Relaxed point defects in Ga3NaLi2Mg6Te12 (I-42m)

Each is one defect in a periodic cell, named by the atoms that it adds and removes. Nearby atoms may have rearranged, and its site needn't be the most stable one. Unless it was free, the lattice is the bulk crystal's, which may come from another functional.

One Te vacancy (Ga12Li8Mg24Na4Te47, charge +2), relaxed in r2SCAN+rVV10:
95
Lattice="0 13.0262 0 13.0262 0 0 3.2566 3.2566 -18.2732" pbc="T T T"
Na 13.162 13.161 -18.042
Na 6.302 6.3 -17.895
Te 8.265 8.266 -16.778
Te 14.733 8.259 -16.761
Te 11.247 11.247 -16.792
Te 8.261 14.733 -16.763
Te 11.196 4.749 -16.728
Te 4.748 11.194 -16.726
Te 15.099 15.099 -16.63
Mg 12.985 3.335 -15.205
Mg 9.807 6.603 -15.196
Mg 6.603 9.807 -15.196
Mg 12.987 9.808 -15.21
Mg 3.335 12.985 -15.205
Mg 9.809 12.988 -15.21
Mg 7.082 2.813 -14.583
Mg 2.812 7.084 -14.579
Te 14.581 11.513 -13.672
Te 11.513 14.582 -13.671
Te 8.12 5.083 -13.574
Te 5.084 8.123 -13.572
Te 11.516 8.076 -13.595
Te 8.074 11.518 -13.595
Te 14.547 4.936 -13.535
Te 4.935 14.55 -13.537
Li 9.869 3.308 -12.164
Li 9.785 9.787 -12.181
Li 3.308 9.871 -12.163
Ga 13.037 13.037 -12.166
Li 3.267 3.268 -12.094
Ga 12.986 6.506 -12.075
Ga 6.504 12.988 -12.076
Ga 6.523 6.523 -12.039
Te 14.623 8.097 -10.77
Te 8.098 14.622 -10.769
Te 4.958 4.959 -10.682
Te 8.104 8.104 -10.692
Te 11.481 11.481 -10.743
Te 14.582 14.581 -10.716
Te 11.461 4.961 -10.638
Te 4.961 11.463 -10.638
Mg 13.046 9.782 -9.176
Mg 9.783 13.046 -9.174
Mg 13.027 3.225 -9.111
Mg 6.542 3.251 -9.135
Mg 3.252 6.544 -9.135
Mg 9.757 6.535 -9.094
Mg 6.537 9.759 -9.095
Mg 3.225 13.026 -9.109
Te 4.822 1.698 -7.604
Te 11.299 1.697 -7.553
Te 1.699 4.822 -7.606
Te 8.187 4.836 -7.557
Te 4.838 8.19 -7.559
Te 11.356 8.231 -7.595
Te 1.697 11.296 -7.553
Te 8.232 11.356 -7.594
Ga 3.279 3.28 -6.189
Li 13.006 6.489 -6.154
Ga 9.779 9.778 -6.177
Li 6.488 13.006 -6.153
Ga 9.738 3.27 -6.135
Li 6.51 6.511 -6.063
Ga 3.271 9.737 -6.134
Li 12.997 12.997 -6.135
Te 1.71 1.707 -4.778
Te 8.133 1.733 -4.71
Te 4.791 4.791 -4.679
Te 11.285 4.83 -4.68
Te 1.734 8.131 -4.711
Te 8.242 8.24 -4.705
Te 4.831 11.284 -4.679
Te 11.306 11.303 -4.684
Mg 13.094 3.31 -3.248
Mg 12.993 9.637 -3.24
Mg 9.636 12.988 -3.243
Mg 3.309 13.091 -3.246
Mg 6.443 3.243 -3.079
Mg 3.242 6.441 -3.078
Mg 9.758 6.551 -3.106
Mg 6.552 9.757 -3.107
Te 11.47 1.532 -1.755
Te 1.54 11.463 -1.75
Te 7.999 5.008 -1.598
Te 5.008 7.998 -1.599
Te 4.899 1.516 -1.469
Te 1.515 4.898 -1.467
Te 11.52 8.03 -1.504
Te 8.03 11.519 -1.503
Ga 12.671 12.664 -0.608
Ga 6.498 6.498 -0.076
Na 9.725 3.201 -0.022
Ga 13.025 6.481 -0.031
Na 3.203 9.718 -0.015
Ga 6.482 13.027 -0.032

One Te vacancy (Ga12Li8Mg24Na4Te47, charge -2), relaxed in r2SCAN+rVV10:
95
Lattice="0 13.0262 0 13.0262 0 0 3.2566 3.2566 -18.2732" pbc="T T T"
Na 13.168 6.509 -18.265
Ga 9.728 9.729 -18.263
Na 6.509 13.169 -18.266
Ga 9.655 3.297 -18.203
Ga 3.818 3.79 -18.216
Ga 3.296 9.658 -18.203
Na 13.162 13.164 -18.124
Na 6.035 6.042 -17.857
Te 8.179 8.18 -16.797
Te 15.056 15.051 -16.778
Te 11.276 4.76 -16.73
Te 11.234 11.235 -16.718
Te 4.761 11.276 -16.731
Te 15.05 8.074 -16.554
Te 8.073 15.05 -16.553
Mg 13.116 9.67 -15.267
Mg 9.671 13.116 -15.265
Mg 13.128 3.239 -15.247
Mg 5.983 3.81 -15.163
Mg 3.807 5.991 -15.155
Mg 9.756 6.514 -15.193
Mg 6.514 9.757 -15.192
Mg 3.238 13.124 -15.245
Te 14.576 11.487 -13.696
Te 11.49 14.577 -13.697
Te 8.082 4.983 -13.58
Te 14.615 4.979 -13.638
Te 4.982 8.086 -13.576
Te 11.489 8.076 -13.646
Te 8.076 11.49 -13.645
Te 4.977 14.616 -13.641
Li 9.783 3.242 -12.219
Li 3.26 3.262 -12.199
Ga 13.046 6.502 -12.205
Ga 6.588 6.588 -12.165
Li 3.239 9.783 -12.214
Li 9.788 9.787 -12.212
Ga 13.011 13.011 -12.236
Ga 6.502 13.05 -12.206
Te 4.991 4.992 -10.752
Te 11.47 4.947 -10.73
Te 8.123 8.12 -10.677
Te 14.578 8.088 -10.727
Te 4.945 11.473 -10.731
Te 11.472 11.472 -10.736
Te 8.089 14.581 -10.73
Te 14.557 14.556 -10.747
Mg 13.002 3.222 -9.162
Mg 6.507 3.262 -9.191
Mg 3.261 6.507 -9.191
Mg 6.501 9.788 -9.151
Mg 3.223 13.002 -9.158
Mg 9.786 6.5 -9.145
Mg 13.026 9.778 -9.146
Mg 9.777 13.027 -9.149
Te 4.798 1.701 -7.624
Te 1.701 4.795 -7.627
Te 8.198 4.806 -7.587
Te 4.808 8.2 -7.591
Te 11.325 8.218 -7.575
Te 8.217 11.327 -7.578
Te 11.323 1.677 -7.531
Te 1.676 11.323 -7.528
Li 13.028 6.49 -6.171
Li 6.494 13.028 -6.167
Ga 3.248 3.248 -6.145
Ga 9.736 3.248 -6.11
Li 6.507 6.51 -6.11
Ga 3.251 9.736 -6.112
Ga 9.756 9.76 -6.108
Li 12.998 12.999 -5.98
Te 1.73 1.729 -4.662
Te 8.143 1.704 -4.682
Te 4.804 4.802 -4.687
Te 11.294 4.843 -4.709
Te 1.709 8.135 -4.691
Te 8.203 8.203 -4.653
Te 4.847 11.291 -4.712
Te 11.255 11.258 -4.589
Mg 6.446 3.233 -3.051
Mg 12.962 3.262 -3.109
Mg 3.238 6.447 -3.051
Mg 9.758 6.5 -3.061
Mg 13.039 9.679 -3.071
Mg 6.504 9.758 -3.061
Mg 3.262 12.958 -3.113
Mg 9.694 13.046 -3.055
Te 11.522 1.471 -1.675
Te 1.471 11.502 -1.695
Te 4.886 1.545 -1.476
Te 1.546 4.892 -1.478
Te 7.995 4.982 -1.526
Te 11.536 7.922 -1.464
Te 4.984 7.997 -1.526
Te 7.922 11.54 -1.464

One Te vacancy (Ga12Li8Mg24Na4Te47, charge +1, atomic moments summing to 0.5 μB), relaxed in r2SCAN+rVV10:
95
Lattice="0 13.0262 0 13.0262 0 0 3.2566 3.2566 -18.2732" pbc="T T T"
Na 6.272 6.272 -17.947
Na 13.289 13.287 -17.92
Te 8.265 8.265 -16.803
Te 14.713 8.266 -16.779
Te 11.277 11.277 -16.826
Te 8.268 14.712 -16.782
Te 11.222 4.717 -16.689
Te 4.717 11.221 -16.69
Te 15.281 15.282 -16.532
Mg 13.045 3.242 -15.218
Mg 9.811 6.593 -15.218
Mg 6.594 9.81 -15.219
Mg 12.97 9.804 -15.217
Mg 3.242 13.045 -15.22
Mg 9.806 12.971 -15.219
Mg 7.022 2.813 -14.654
Mg 2.813 7.023 -14.651
Te 14.565 11.493 -13.659
Te 11.493 14.565 -13.658
Te 8.101 5.064 -13.612
Te 5.064 8.103 -13.612
Te 11.49 8.084 -13.587
Te 8.082 11.492 -13.59
Te 14.514 4.943 -13.517
Te 4.94 14.516 -13.519
Li 9.851 3.308 -12.181
Li 9.781 9.784 -12.152
Li 3.308 9.852 -12.181
Ga 13.015 13.015 -12.166
Li 3.252 3.254 -12.117
Ga 6.512 6.512 -12.077
Ga 12.976 6.522 -12.069
Ga 6.52 12.978 -12.072
Te 8.109 14.61 -10.75
Te 4.95 4.952 -10.704
Te 8.086 8.086 -10.702
Te 14.611 8.11 -10.748
Te 11.474 11.474 -10.708
Te 14.567 14.565 -10.719
Te 11.446 4.965 -10.637
Te 4.966 11.447 -10.638
Mg 13.018 3.222 -9.118
Mg 6.542 3.257 -9.149
Mg 3.256 6.543 -9.148
Mg 9.748 6.538 -9.087
Mg 6.539 9.749 -9.088
Mg 13.053 9.795 -9.138
Mg 3.223 13.017 -9.117
Mg 9.793 13.052 -9.14
Te 4.816 1.705 -7.624
Te 1.705 4.816 -7.624
Te 8.182 4.835 -7.557
Te 4.837 8.182 -7.557
Te 11.344 8.24 -7.588
Te 8.241 11.343 -7.587
Te 11.314 1.702 -7.525
Te 1.705 11.314 -7.521
Ga 3.283 3.284 -6.185
Li 13.012 6.491 -6.186
Li 6.491 13.011 -6.187
Ga 9.736 3.278 -6.114
Li 6.516 6.516 -6.054
Ga 3.281 9.734 -6.112
Ga 9.79 9.788 -6.134
Li 13.008 13.007 -6.061
Te 1.738 1.736 -4.75
Te 8.122 1.721 -4.732
Te 4.799 4.799 -4.678
Te 11.295 4.859 -4.694
Te 1.722 8.121 -4.731
Te 8.242 8.238 -4.685
Te 4.861 11.293 -4.692
Te 11.304 11.303 -4.643
Mg 13.068 3.309 -3.222
Mg 13.091 9.703 -3.179
Mg 3.311 13.067 -3.221
Mg 9.702 13.089 -3.18
Mg 6.464 3.246 -3.085
Mg 3.246 6.463 -3.084
Mg 9.794 6.576 -3.079
Mg 6.58 9.792 -3.079
Te 11.518 1.569 -1.733
Te 1.572 11.517 -1.731
Te 8.019 5.014 -1.6
Te 5.017 8.016 -1.601
Te 4.942 1.512 -1.478
Te 1.511 4.941 -1.477
Te 11.535 8.084 -1.481
Te 8.085 11.533 -1.48
Ga 12.181 12.18 -0.945
Ga 6.511 6.509 -0.087
Na 9.729 3.154 -0.044
Ga 13.022 6.51 -0.024
Na 3.157 9.726 -0.045
Ga 6.511 13.023 -0.025

One Na vacancy (Ga12Li8Mg24Na3Te48, charge -1), relaxed in r2SCAN+rVV10:
95
Lattice="0 13.0262 0 13.0262 0 0 3.2566 3.2566 -18.2732" pbc="T T T"
Ga 3.337 3.337 -18.263
Ga 9.692 9.694 -18.261
Te 4.912 4.912 -16.922
Te 8.12 8.124 -16.916
Te 11.24 4.755 -16.705
Te 14.814 8.277 -16.706
Te 4.752 11.244 -16.705
Te 11.21 11.215 -16.731
Te 8.274 14.815 -16.707
Te 14.841 14.844 -16.735
Mg 6.465 3.339 -15.254
Mg 3.338 6.466 -15.256
Mg 9.692 6.566 -15.254
Mg 6.562 9.696 -15.254
Mg 13.032 3.267 -15.195
Mg 13.024 9.765 -15.193
Mg 3.266 13.036 -15.194
Mg 9.762 13.027 -15.193
Te 8.058 4.973 -13.623
Te 14.603 4.973 -13.642
Te 4.972 8.059 -13.622
Te 11.456 8.056 -13.64
Te 8.053 11.459 -13.64
Te 14.571 11.489 -13.623
Te 4.972 14.605 -13.639
Te 11.487 14.572 -13.624
Li 3.258 3.262 -12.171
Li 9.765 3.265 -12.197
Ga 6.516 6.517 -12.172
Ga 13.03 6.514 -12.198
Li 3.264 9.766 -12.197
Li 9.769 9.772 -12.181
Ga 6.512 13.031 -12.196
Ga 13.03 13.032 -12.158
Te 4.962 4.963 -10.704
Te 11.48 4.953 -10.733
Te 8.073 8.074 -10.71
Te 14.581 8.073 -10.731
Te 4.952 11.479 -10.731
Te 11.47 11.471 -10.71
Te 8.073 14.581 -10.731
Te 14.585 14.585 -10.698
Mg 9.777 6.507 -9.151
Mg 6.521 3.254 -9.141
Mg 13.02 3.261 -9.13
Mg 3.255 6.522 -9.14
Mg 6.507 9.777 -9.149
Mg 13.031 9.767 -9.139
Mg 3.26 13.02 -9.129
Mg 9.766 13.032 -9.138
Te 4.819 1.7 -7.568
Te 11.32 1.699 -7.551
Te 1.7 4.819 -7.568
Te 8.222 4.814 -7.561
Te 4.813 8.224 -7.558
Te 11.329 8.206 -7.567
Te 1.697 11.32 -7.551
Te 8.203 11.332 -7.566
Ga 3.259 3.259 -6.113
Ga 9.769 3.26 -6.087
Li 6.506 6.507 -6.089
Li 13.029 6.512 -6.087
Ga 3.258 9.771 -6.086
Ga 9.765 9.768 -6.125
Li 6.511 13.031 -6.084
Li 13.029 13.03 -6.079
Te 1.712 1.716 -4.667
Te 4.801 4.801 -4.66
Te 8.223 8.225 -4.664
Te 11.307 11.308 -4.66
Te 8.199 1.723 -4.636
Te 11.337 4.799 -4.637
Te 1.72 8.199 -4.638
Te 4.795 11.34 -4.636
Mg 9.773 6.511 -3.087
Mg 6.508 9.776 -3.088
Mg 13.033 9.765 -3.088
Mg 9.764 13.034 -3.088
Mg 6.434 3.213 -3.024
Mg 13.106 3.307 -3.029
Mg 3.213 6.436 -3.025
Mg 3.303 13.109 -3.03
Te 11.558 1.495 -1.58
Te 7.986 5.022 -1.576
Te 5.021 7.987 -1.577
Te 1.495 11.559 -1.579
Te 11.586 7.955 -1.545
Te 7.949 11.591 -1.545
Te 4.855 1.66 -1.366
Te 1.661 4.857 -1.364
Ga 6.43 0.087 -0.021
Na 9.772 3.256 -0.003
Ga 0.084 6.434 -0.022
Na 3.256 9.773 -0.005
Na 9.767 9.773 -0.003

One Mg vacancy (Ga12Li8Mg23Na4Te48, charge -2), relaxed in r2SCAN+rVV10:
95
Lattice="0 13.0262 0 13.0262 0 0 3.2566 3.2566 -18.2732" pbc="T T T"
Ga 3.305 3.271 -18.152
Ga 9.761 3.306 -18.24
Ga 9.777 9.718 -18.242
Ga 16.234 9.75 -18.157
Na 6.314 6.427 -18.059
Na 13.23 6.608 -18.073
Te 11.296 4.762 -16.721
Te 8.247 8.265 -16.717
Te 11.259 11.217 -16.69
Te 4.797 11.317 -16.74
Te 14.738 14.733 -16.739
Te 8.275 14.831 -16.692
Te 4.48 4.79 -16.473
Te 15.057 8.236 -16.476
Mg 6.437 3.347 -15.22
Mg 9.77 6.512 -15.165
Mg 13.102 9.679 -15.219
Mg 3.255 13.026 -15.18
Mg 9.769 13.026 -15.17
Mg 13.108 3.307 -15.114
Mg 6.429 9.719 -15.116
Te 14.624 5.165 -13.794
Te 4.916 7.859 -13.794
Te 8.082 4.944 -13.601
Te 11.457 8.08 -13.601
Te 8.046 11.47 -13.619
Te 14.575 11.463 -13.61
Te 4.963 14.591 -13.613
Te 11.492 14.581 -13.618
Li 3.185 3.415 -12.325
Li 3.322 9.609 -12.326
Li 9.767 3.246 -12.173
Ga 13.041 6.438 -12.246
Ga 6.498 6.586 -12.247
Li 9.773 9.78 -12.174
Ga 6.487 13.021 -12.183
Ga 13.048 13.03 -12.178
Te 4.928 11.43 -10.76
Te 14.605 14.623 -10.757
Te 11.461 4.939 -10.713
Te 4.966 4.976 -10.749
Te 14.569 8.049 -10.748
Te 8.082 8.084 -10.717
Te 11.484 11.484 -10.706
Te 8.054 14.566 -10.71
Mg 6.487 3.276 -9.182
Mg 13.026 3.254 -9.162
Mg 3.253 6.511 -9.2
Mg 9.769 6.509 -9.172
Mg 13.047 9.746 -9.18
Mg 6.511 9.77 -9.175
Mg 3.253 13.025 -9.2
Mg 9.768 13.025 -9.147
Te 4.812 1.686 -7.59
Te 11.331 1.69 -7.562
Te 1.705 4.817 -7.58
Te 8.202 4.812 -7.581
Te 4.805 8.213 -7.588
Te 11.338 8.203 -7.577
Te 1.69 11.339 -7.588
Te 8.203 11.324 -7.567
Ga 3.255 3.247 -6.14
Ga 9.762 3.259 -6.131
Li 6.499 6.512 -6.114
Li 13.029 6.503 -6.093
Ga 3.247 9.772 -6.146
Ga 9.776 9.759 -6.136
Li 6.511 13.032 -6.102
Li 13.027 13.018 -6.083
Te 1.708 1.716 -4.663
Te 8.215 1.711 -4.662
Te 4.808 4.79 -4.669
Te 11.315 4.789 -4.66
Te 1.713 8.226 -4.664
Te 8.224 8.21 -4.673
Te 4.792 11.323 -4.672
Te 11.307 11.305 -4.654
Mg 6.511 3.255 -3.054
Mg 3.233 6.478 -3.082
Mg 9.765 6.496 -3.075
Mg 6.509 9.767 -3.111
Mg 13.029 9.766 -3.064
Mg 3.259 13.041 -3.072
Mg 9.788 13.051 -3.071
Mg 13.025 3.252 -3.045
Te 5.065 7.95 -1.583
Te 11.545 7.976 -1.557
Te 1.482 11.558 -1.552
Te 7.956 11.575 -1.575
Te 4.965 1.548 -1.487
Te 11.547 1.475 -1.515
Te 1.479 5.031 -1.516
Te 8.058 4.965 -1.492
Na 9.715 9.734 -0.044
Na 3.314 9.787 -0.045

One Mg vacancy (Ga12Li8Mg23Na4Te48, charge -1, atomic moments summing to 0.6 μB), relaxed in r2SCAN+rVV10:
95
Lattice="0 13.0262 0 13.0262 0 0 3.2566 3.2566 -18.2732" pbc="T T T"
Ga 9.746 3.315 -18.258
Ga 9.788 9.708 -18.259
Ga 3.297 3.277 -18.209
Ga 16.243 9.743 -18.212
Na 6.26 6.396 -17.991
Na 13.278 6.623 -17.99
Te 11.287 4.774 -16.732
Te 8.25 8.247 -16.732
Te 11.257 11.221 -16.703
Te 4.777 11.302 -16.746
Te 14.759 14.748 -16.744
Te 8.277 14.833 -16.699
Te 4.388 4.752 -16.393
Te 15.147 8.275 -16.392
Mg 6.431 3.304 -15.218
Mg 13.082 3.301 -15.166
Mg 9.77 6.512 -15.166
Mg 6.458 9.724 -15.167
Mg 13.103 9.724 -15.22
Mg 3.256 13.025 -15.176
Mg 9.769 13.028 -15.173
Te 14.66 5.089 -13.746
Te 4.881 7.934 -13.749
Te 8.051 4.949 -13.627
Te 11.489 8.077 -13.628
Te 8.048 11.46 -13.627
Te 14.572 11.483 -13.603
Te 4.966 14.568 -13.604
Te 11.493 14.593 -13.628
Li 3.233 3.344 -12.266
Li 3.28 9.679 -12.269
Li 9.76 3.252 -12.188
Ga 6.46 6.535 -12.242
Ga 13.08 6.492 -12.24
Li 9.778 9.771 -12.189
Ga 6.5 13.005 -12.171
Ga 13.037 13.044 -12.169
Te 11.492 4.949 -10.764
Te 8.051 8.072 -10.763
Te 4.951 4.958 -10.734
Te 14.589 8.068 -10.732
Te 4.936 11.433 -10.744
Te 11.473 11.482 -10.721
Te 8.064 14.565 -10.723
Te 14.6 14.617 -10.743
Mg 6.501 3.26 -9.176
Mg 13.026 3.266 -9.158
Mg 3.255 6.511 -9.17
Mg 9.772 6.511 -9.212
Mg 6.511 9.757 -9.168
Mg 13.033 9.761 -9.173
Mg 3.251 13.021 -9.181
Mg 9.769 13.024 -9.145
Te 4.817 1.684 -7.59
Te 11.328 1.7 -7.572
Te 1.704 4.817 -7.569
Te 8.217 4.817 -7.609
Te 4.809 8.21 -7.574
Te 11.322 8.204 -7.599
Te 1.686 11.334 -7.582
Te 8.205 11.317 -7.576
Ga 3.264 3.245 -6.138
Ga 9.758 3.264 -6.14
Li 6.511 6.504 -6.119
Li 13.023 6.516 -6.105
Ga 3.245 9.772 -6.138
Ga 9.773 9.758 -6.138
Li 6.513 13.025 -6.106
Li 13.019 13.02 -6.093
Te 1.708 1.709 -4.675
Te 8.207 1.721 -4.67
Te 4.818 4.788 -4.668
Te 11.314 4.798 -4.677
Te 1.709 8.224 -4.658
Te 8.227 8.207 -4.673
Te 4.794 11.32 -4.67
Te 11.305 11.307 -4.654
Mg 13.024 3.254 -3.083
Mg 3.238 6.471 -3.091
Mg 9.756 6.483 -3.085
Mg 6.512 9.765 -3.114
Mg 13.024 9.768 -3.07
Mg 3.268 13.049 -3.085
Mg 9.783 13.066 -3.088
Mg 6.511 3.254 -3.039
Te 5.07 7.939 -1.584
Te 11.53 7.974 -1.552
Te 1.493 11.56 -1.551
Te 7.95 11.597 -1.586
Te 11.538 1.506 -1.514
Te 4.931 1.568 -1.463
Te 8.091 4.94 -1.463
Te 1.489 5.001 -1.516
Na 9.703 9.765 -0.053
Na 3.325 9.778 -0.045

One Ga vacancy (Ga11Li8Mg24Na4Te48, charge -3), relaxed in r2SCAN+rVV10:
95
Lattice="0 13.0262 0 13.0262 0 0 3.2566 3.2566 -18.2732" pbc="T T T"
Na 6.399 6.395 -18.196
Na 13.157 13.149 -18.196
Te 4.661 4.659 -16.702
Te 11.278 4.722 -16.705
Te 8.261 8.265 -16.744
Te 14.819 8.26 -16.703
Te 4.72 11.282 -16.706
Te 11.278 11.278 -16.745
Te 8.26 14.818 -16.702
Te 14.884 14.891 -16.691
Mg 13.071 3.105 -15.213
Mg 6.465 3.411 -15.219
Mg 3.411 6.463 -15.221
Mg 9.782 6.499 -15.204
Mg 6.496 9.786 -15.203
Mg 13.043 9.756 -15.203
Mg 9.756 13.041 -15.202
Mg 3.103 13.079 -15.217
Te 14.547 4.996 -13.668
Te 4.996 14.548 -13.668
Te 8.115 4.973 -13.558
Te 4.972 8.114 -13.559
Te 11.468 8.07 -13.612
Te 14.563 11.428 -13.557
Te 8.071 11.468 -13.609
Te 11.425 14.563 -13.554
Li 3.25 3.252 -12.298
Ga 6.535 6.535 -12.174
Ga 13.046 6.5 -12.19
Li 9.776 9.775 -12.171
Ga 6.498 13.045 -12.19
Ga 13.005 13.004 -12.163
Li 9.771 3.257 -12.107
Li 3.254 9.772 -12.111
Te 4.952 4.952 -10.763
Te 11.489 4.959 -10.692
Te 8.085 8.084 -10.698
Te 14.572 8.067 -10.687
Te 4.958 11.487 -10.692
Te 11.462 11.46 -10.677
Te 8.067 14.57 -10.687
Te 14.584 14.583 -10.74
Mg 6.489 3.261 -9.166
Mg 3.262 6.489 -9.166
Mg 13.037 3.237 -9.136
Mg 9.782 6.517 -9.143
Mg 6.521 9.783 -9.144
Mg 13.032 9.775 -9.108
Mg 3.237 13.035 -9.136
Mg 9.775 13.03 -9.109
Te 4.802 1.713 -7.584
Te 1.716 4.799 -7.584
Te 8.195 4.821 -7.607
Te 4.826 8.193 -7.608
Te 11.316 8.217 -7.567
Te 8.217 11.317 -7.564
Te 11.343 1.693 -7.537
Te 1.696 11.341 -7.536
Li 13.031 6.504 -6.162
Li 6.507 13.031 -6.156
Ga 3.247 3.244 -6.081
Ga 9.751 3.275 -6.125
Li 6.513 6.511 -6.106
Ga 3.278 9.747 -6.127
Ga 9.779 9.777 -6.076
Li 13.025 13.024 -5.957
Te 8.176 1.718 -4.727
Te 4.824 4.819 -4.661
Te 11.307 4.85 -4.728
Te 1.722 8.168 -4.731
Te 8.204 8.201 -4.659
Te 4.851 11.304 -4.727
Te 1.742 1.741 -4.608
Te 11.283 11.28 -4.605
Mg 6.513 3.242 -3.074
Mg 12.878 3.213 -3.063
Mg 3.247 6.509 -3.076
Mg 9.782 6.511 -3.072
Mg 6.517 9.782 -3.072
Mg 13.178 9.807 -3.069
Mg 3.21 12.873 -3.064
Mg 9.817 13.175 -3.062
Te 11.645 1.384 -1.6
Te 5.012 1.462 -1.582
Te 1.468 5.01 -1.58
Te 11.563 8.013 -1.581
Te 1.384 11.634 -1.601
Te 8.02 11.559 -1.576
Te 8.031 4.99 -1.512
Te 4.996 8.029 -1.516
Na 9.92 3.107 -0.084
Na 3.116 9.916 -0.082
Ga 0.001 6.511 -0.003
Ga 6.514 6.512 -0.004
Ga 6.513 13.024 -0.002

One Ga vacancy (Ga11Li8Mg24Na4Te48, charge -2, atomic moments summing to 0.5 μB), relaxed in r2SCAN+rVV10:
95
Lattice="0 13.0262 0 13.0262 0 0 3.2566 3.2566 -18.2732" pbc="T T T"
Na 6.258 6.251 -18.185
Na 13.272 13.264 -18.169
Te 8.235 8.234 -16.806
Te 11.296 11.295 -16.797
Te 11.293 4.742 -16.718
Te 14.8 8.256 -16.714
Te 4.744 11.292 -16.719
Te 8.256 14.801 -16.713
Te 4.432 4.432 -16.603
Te 15.097 15.096 -16.6
Mg 13.087 3.238 -15.157
Mg 6.452 3.278 -15.163
Mg 3.277 6.452 -15.164
Mg 9.778 6.523 -15.229
Mg 6.524 9.777 -15.229
Mg 13.018 9.764 -15.221
Mg 9.764 13.019 -15.221
Mg 3.239 13.086 -15.159
Te 8.075 4.976 -13.635
Te 4.976 8.074 -13.636
Te 11.448 8.091 -13.616
Te 8.092 11.448 -13.616
Te 14.562 11.47 -13.627
Te 11.47 14.562 -13.626
Te 14.529 5.016 -13.542
Te 5.017 14.527 -13.544
Li 3.25 3.248 -12.216
Li 9.773 3.257 -12.191
Ga 6.527 6.527 -12.19
Li 3.257 9.772 -12.192
Li 9.781 9.78 -12.151
Ga 13.021 13.019 -12.17
Ga 12.989 6.554 -12.128
Ga 6.554 12.987 -12.128
Te 4.961 4.959 -10.76
Te 11.448 4.959 -10.695
Te 8.076 8.075 -10.723
Te 14.569 8.11 -10.694
Te 4.959 11.446 -10.696
Te 11.478 11.474 -10.694
Te 8.111 14.566 -10.695
Te 14.579 14.576 -10.72
Mg 6.506 3.25 -9.179
Mg 3.253 6.504 -9.179
Mg 13.016 3.241 -9.132
Mg 9.754 6.518 -9.131
Mg 6.52 9.754 -9.132
Mg 13.035 9.802 -9.089
Mg 3.243 13.013 -9.13
Mg 9.804 13.032 -9.091
Te 4.805 1.712 -7.603
Te 1.712 4.805 -7.604
Te 8.179 4.818 -7.595
Te 4.821 8.178 -7.596
Te 11.312 8.221 -7.579
Te 8.222 11.312 -7.58
Te 11.347 1.7 -7.507
Te 1.702 11.345 -7.503
Li 13.03 6.507 -6.171
Li 6.509 13.029 -6.173
Ga 3.253 3.253 -6.109
Ga 9.742 3.283 -6.115
Li 6.509 6.508 -6.097
Ga 3.286 9.739 -6.114
Ga 9.775 9.775 -6.086
Li 13.03 13.029 -5.925
Te 8.16 1.72 -4.723
Te 4.818 4.815 -4.667
Te 11.3 4.868 -4.722
Te 1.723 8.158 -4.722
Te 8.206 8.204 -4.664
Te 4.872 11.297 -4.722
Te 1.76 1.759 -4.613
Te 11.273 11.273 -4.601
Mg 6.491 3.242 -3.075
Mg 12.878 3.221 -3.092
Mg 3.244 6.488 -3.074
Mg 9.783 6.535 -3.07
Mg 6.538 9.78 -3.069
Mg 13.177 9.803 -3.086
Mg 3.225 12.876 -3.096
Mg 9.804 13.175 -3.084
Te 11.636 1.393 -1.626
Te 4.993 1.457 -1.557
Te 1.461 4.989 -1.554
Te 11.564 8.034 -1.552
Te 1.394 11.637 -1.629
Te 8.023 5 -1.541
Te 4.999 8.023 -1.541
Te 8.039 11.56 -1.549
Na 9.901 3.135 -0.136
Na 3.135 9.903 -0.136
Ga 6.517 0.001 0.001
Ga 0.003 6.515 0.001
Ga 6.51 6.511 -0.034
